Relaxed structures from a DFT study of the reaction SiH4(g) + Cl* → H* + SiH3Cl(g) (exchange with a surface group; the two bonds swap partners) at a surface Si atom on Cl-covered Si0.75Ge0.25(001)-2×1, strained to the lattice of Si (−1.0%)

They can include metastable forms and reference structures, such as a clean host or a free molecule. Learned potentials proposed many of the starting structures, and made any amorphous part.

A slab (Cl16Ge27H36Si86), relaxed in r2SCAN+rVV10 with the first 64 atoms held:
165
Lattice="15.3748 0 0 0 15.3748 0 0 0 27.5" pbc="T T F"
H 1.922 0.796 6.033
H 5.766 0.796 6.033
H 9.609 0.796 6.033
H 13.453 0.758 6
H 1.922 3.047 6.033
H 5.766 3.047 6.033
H 9.609 3.047 6.033
H 13.453 3.085 6
H 1.922 4.64 6.033
H 5.766 4.64 6.033
H 9.609 4.602 6
H 13.453 4.602 6
H 1.922 6.891 6.033
H 5.766 6.891 6.033
H 9.609 6.929 6
H 13.453 6.929 6
H 1.922 8.446 6
H 5.766 8.483 6.033
H 9.609 8.483 6.033
H 13.453 8.483 6.033
H 5.766 10.735 6.033
H 9.609 10.735 6.033
H 13.453 10.735 6.033
H 1.922 10.773 6
H 1.922 12.327 6.033
H 5.766 12.327 6.033
H 9.609 12.327 6.033
H 13.453 12.327 6.033
H 1.922 14.579 6.033
H 5.766 14.579 6.033
H 9.609 14.579 6.033
H 13.453 14.579 6.033
Si 1.922 1.922 7.009
Si 5.766 1.922 7.009
Si 9.609 1.922 7.009
Ge 13.453 1.922 7.009
Si 1.922 5.766 7.009
Si 5.766 5.766 7.009
Ge 9.609 5.766 7.009
Ge 13.453 5.766 7.009
Ge 1.922 9.609 7.009
Si 5.766 9.609 7.009
Si 9.609 9.609 7.009
Si 13.453 9.609 7.009
Si 1.922 13.453 7.009
Si 5.766 13.453 7.009
Si 9.609 13.453 7.009
Si 13.453 13.453 7.009
Si 0 1.922 8.391
Ge 3.844 1.922 8.391
Si 7.687 1.922 8.391
Si 11.531 1.922 8.391
Ge 0 5.766 8.391
Si 3.844 5.766 8.391
Si 7.687 5.766 8.391
Si 11.531 5.766 8.391
Si 0 9.609 8.391
Si 3.844 9.609 8.391
Si 7.687 9.609 8.391
Si 11.531 9.609 8.391
Ge 0 13.453 8.391
Ge 3.844 13.453 8.391
Si 7.687 13.453 8.391
Si 11.531 13.453 8.391
Si 7.637 3.847 9.739
Si 11.574 3.844 9.74
Si 7.686 11.53 9.741
Si 11.544 11.531 9.742
Si 7.663 0 9.759
Ge 11.562 -0.001 9.793
Si 15.349 0.025 9.779
Si 15.346 3.819 9.775
Si 3.855 3.869 9.77
Si 0.006 7.713 9.763
Si 3.861 7.69 9.751
Ge 7.655 7.686 9.793
Ge 11.544 7.688 9.78
Si 3.853 11.508 9.764
Si 15.373 11.505 9.766
Ge 3.87 15.371 9.843
Si 1.883 0.007 11.116
Si 1.912 3.846 11.068
Ge 9.604 3.846 11.069
Si 1.931 7.69 11.067
Si 9.608 7.693 11.13
Si 1.926 11.522 11.075
Si 9.614 11.53 11.054
Si 9.58 15.371 11.089
Si 13.485 0.01 11.235
Si 13.446 3.81 11.191
Si 5.757 3.85 11.17
Si 5.724 7.688 11.201
Ge 13.496 7.712 11.241
Ge 13.456 11.533 11.212
Ge 5.776 11.551 11.204
Si 5.81 15.353 11.235
Si 1.907 1.94 12.413
Si 9.606 1.901 12.426
Si 1.902 5.766 12.399
Si 9.62 5.779 12.445
Si 1.921 9.603 12.408
Si 9.627 9.629 12.417
Si 1.922 13.444 12.413
Si 9.595 13.443 12.391
Ge 5.742 1.933 12.617
Si 13.424 1.922 12.617
Ge 5.73 5.762 12.625
Si 13.489 13.477 12.623
Ge 13.462 5.723 12.66
Ge 5.773 9.584 12.664
Si 13.46 9.627 12.679
Si 5.792 13.469 12.654
Ge 0.055 1.944 13.935
Si 11.435 1.92 13.892
Si 3.718 1.967 13.892
Si 0.118 5.763 13.928
Si 3.703 5.763 13.899
Si 11.431 5.769 13.93
Si 0.1 9.608 13.905
Si 3.729 9.567 13.911
Si 7.822 9.62 13.921
Si 11.448 9.611 13.91
Si 0.095 13.44 13.903
Si 7.798 13.434 13.905
Si 3.769 13.457 13.874
Ge 11.461 13.456 13.901
Ge 7.774 1.886 13.959
Ge 7.775 5.814 13.965
Ge 3.116 0.012 15.123
Si 10.826 0.019 15.141
Si 3.137 3.859 15.139
Si 0.705 7.693 15.132
Si 3.116 7.67 15.135
Si 10.851 7.698 15.142
Si 0.663 11.527 15.137
Ge 3.118 11.526 15.129
Si 8.408 11.533 15.133
Si 10.821 11.513 15.14
Si 0.664 15.35 15.147
Ge 8.457 3.843 15.221
Si 10.905 3.838 15.151
Si 0.732 3.873 15.177
Si 8.439 7.748 15.181
Si 8.417 15.317 15.166
Cl 11.701 3.811 17.044
Cl 3.912 3.853 17.04
Cl 3.886 0.014 17.142
Cl 11.552 0.018 17.065
Cl 0.057 3.881 17.118
Cl 3.847 7.664 17.055
Cl 11.607 7.72 17.055
Cl 15.365 7.7 17.061
Cl 7.738 7.766 17.111
Cl 7.69 11.539 17.059
Cl 11.517 11.53 17.075
Cl 15.314 11.52 17.057
Cl 7.726 15.294 17.097
Cl 15.339 15.337 17.075
Cl 3.867 11.536 17.156
Cl 7.744 3.816 17.263
H 9.904 5.808 18.889
H 7.719 5.967 19.925
Si 9.155 5.681 20.158
H 9.305 4.305 20.687
H 9.692 6.648 21.146
